Relaxed structures: Pm-3m CsBr(110) on Pm-3m BaSnO3(110)

3 cells of CsBr(110) on 3 of BaSnO3(110), with [1-11] along [1-11]; the film is strained by −3.5% and −3.5% in the plane and +1.9% along its normal. The learned potential PET-MAD placed the film on the substrate, for up to three pairs of terminations. DFT then relaxed up to 6 Å on each side of the interface, with the rest of the substrate held and the rest of the film rigid, and the same atoms of each slab alone.

The interface (21 Ba, 18 Br, 18 Cs, 63 O and 21 Sn atoms), relaxed in r2SCAN+rVV10:
141
Lattice="4.1233 5.8312 0 -8.2465 5.8312 0 0 0 51.2" pbc="T T F"
O -6.184 4.471 6.608
O -2.061 4.47 6.608
O 2.063 4.471 6.608
Ba -4.122 5.684 7.616
Ba 0.001 5.684 7.616
Ba -4.122 11.515 7.616
O 0.001 2.621 7.76
O -4.122 8.452 7.76
O 0.001 8.452 7.76
Sn -2.06 2.974 7.857
Sn 2.063 2.974 7.857
Sn -2.06 8.805 7.857
O -6.185 7.136 9.055
O -2.061 7.136 9.055
O 2.062 7.136 9.055
O -2.065 4.23 9.428
O 2.058 4.23 9.428
O -2.065 10.061 9.428
O -0.001 0.017 10.687
Ba -0.002 2.889 10.738
Sn -6.185 5.826 10.691
O -4.124 5.848 10.687
Sn -2.062 5.826 10.691
O -0.001 5.848 10.687
Sn 2.061 5.826 10.691
Ba -4.126 8.72 10.738
Ba -0.003 8.72 10.738
O -2.062 1.458 12.16
O -6.185 4.373 12.16
O -2.062 4.373 12.16
O 2.062 4.373 12.16
O -6.185 7.289 12.16
O -2.062 7.289 12.16
Ba 0 0 13.618
O -4.123 2.916 13.618
Sn -2.062 2.916 13.618
O 0 2.916 13.618
Sn 2.062 2.916 13.618
Ba -4.123 5.831 13.618
Ba 0 5.831 13.618
O -4.123 8.747 13.618
Sn -2.062 8.747 13.618
O -2.062 1.458 15.075
O -6.185 4.373 15.075
O -2.062 4.373 15.075
O 2.062 4.373 15.075
O -6.185 7.289 15.075
O -2.062 7.289 15.075
O 0 0 16.533
Ba -4.123 2.916 16.533
Ba 0 2.916 16.533
Sn -6.185 5.831 16.533
O -4.123 5.831 16.533
Sn -2.062 5.831 16.533
O 0 5.831 16.533
Sn 2.062 5.831 16.533
Ba -4.123 8.747 16.533
O -2.062 1.458 17.991
O -6.185 4.373 17.991
O -2.062 4.373 17.991
O 2.062 4.373 17.991
O -6.185 7.289 17.991
O -2.062 7.289 17.991
Ba 0 0 19.449
O -4.123 2.916 19.449
Sn -2.062 2.916 19.449
O 0 2.916 19.449
Sn 2.062 2.916 19.449
Ba -4.123 5.831 19.449
Ba 0 5.831 19.449
O -4.123 8.747 19.449
Sn -2.062 8.747 19.449
O -2.062 1.458 20.907
O -6.185 4.373 20.907
O -2.062 4.373 20.907
O 2.062 4.373 20.907
O -6.185 7.289 20.907
O -2.062 7.289 20.907
Ba -0.027 2.89 22.339
Ba -4.115 8.718 22.328
O 0.002 0.029 22.378
Sn -6.182 5.832 22.373
O -4.123 5.846 22.355
Sn -2.071 5.824 22.38
O -0.002 5.834 22.373
Sn 2.068 5.836 22.363
Ba 0.014 8.734 22.355
O -2.07 4.251 23.674
O 2.083 4.277 23.675
O -2.083 10.098 23.651
O -6.133 7.123 23.997
O -2.045 7.188 23.982
O 2.014 7.196 23.95
O 0.001 2.581 25.191
Sn 2.039 2.924 25.174
Sn -2.069 8.856 25.2
Sn -2.033 2.967 25.292
Ba 0.04 5.764 25.257
O -4.111 8.525 25.287
O -0.019 8.591 25.325
Ba -4.045 5.719 25.524
Ba -4.229 11.487 25.451
O -1.911 4.558 26.425
O 1.928 4.303 26.512
O -6.192 4.471 26.542
Br -2.046 1.47 27.741
Cs 0.016 4.424 28.81
Cs -1.216 8.74 28.964
Br -3.333 5.857 29.116
Cs -6.7 6.629 29.113
Br -4.669 9.649 29.395
Br 0.695 2.726 32.121
Br -0.489 6.726 32.067
Cs -2.638 3.873 32.174
Br -6.032 4.777 32.225
Cs 2.832 5.622 32.249
Cs -3.965 7.688 32.187
Br -1.942 1.829 35.256
Cs 0.12 4.745 35.256
Br -3.316 5.717 35.256
Cs -6.752 6.689 35.256
Cs -1.254 8.633 35.256
Br -4.69 9.604 35.256
Br 0.807 2.801 38.334
Cs -2.629 3.773 38.334
Br -6.065 4.745 38.334
Cs 2.869 5.717 38.334
Br -0.567 6.689 38.334
Cs -4.003 7.661 38.334
Br -1.935 1.833 41.437
Cs 0.129 4.751 41.423
Br -3.309 5.72 41.437
Cs -6.743 6.694 41.423
Cs -1.245 8.638 41.423
Br -4.684 9.608 41.437
Br 0.804 2.8 44.52
Cs -2.629 3.772 44.494
Br -6.068 4.744 44.52
Cs 2.869 5.716 44.494
Br -0.57 6.688 44.52
Cs -4.003 7.66 44.494

The strained slab of Pm-3m CsBr(110) alone (18 Br and 18 Cs atoms), relaxed in r2SCAN+rVV10:
36
Lattice="4.1233 5.8312 0 -8.2465 5.8312 0 0 0 28.8" pbc="T T F"
Br -1.944 1.814 6.681
Cs 0.123 4.732 6.694
Br -3.319 5.697 6.677
Cs -6.754 6.671 6.708
Cs -1.255 8.61 6.698
Br -4.694 9.59 6.667
Br 0.807 2.786 9.77
Cs -2.628 3.76 9.782
Br -6.065 4.727 9.766
Cs 2.87 5.7 9.78
Br -0.564 6.673 9.768
Cs -4.002 7.642 9.774
Br -1.939 1.812 12.869
Cs 0.122 4.728 12.869
Br -3.313 5.7 12.869
Cs -6.75 6.672 12.869
Cs -1.252 8.616 12.869
Br -4.688 9.588 12.869
Br 0.81 2.784 15.947
Cs -2.626 3.756 15.947
Br -6.062 4.728 15.947
Cs 2.871 5.7 15.947
Br -0.565 6.672 15.947
Cs -4.001 7.644 15.947
Cs 0.132 4.734 19.036
Cs -6.74 6.678 19.036
Cs -1.243 8.621 19.036
Br -1.933 1.816 19.05
Br -3.307 5.703 19.05
Br -4.681 9.591 19.05
Br 0.807 2.783 22.133
Cs -2.626 3.755 22.108
Br -6.065 4.727 22.133
Cs 2.871 5.699 22.108
Br -0.567 6.671 22.133
Cs -4.001 7.643 22.108
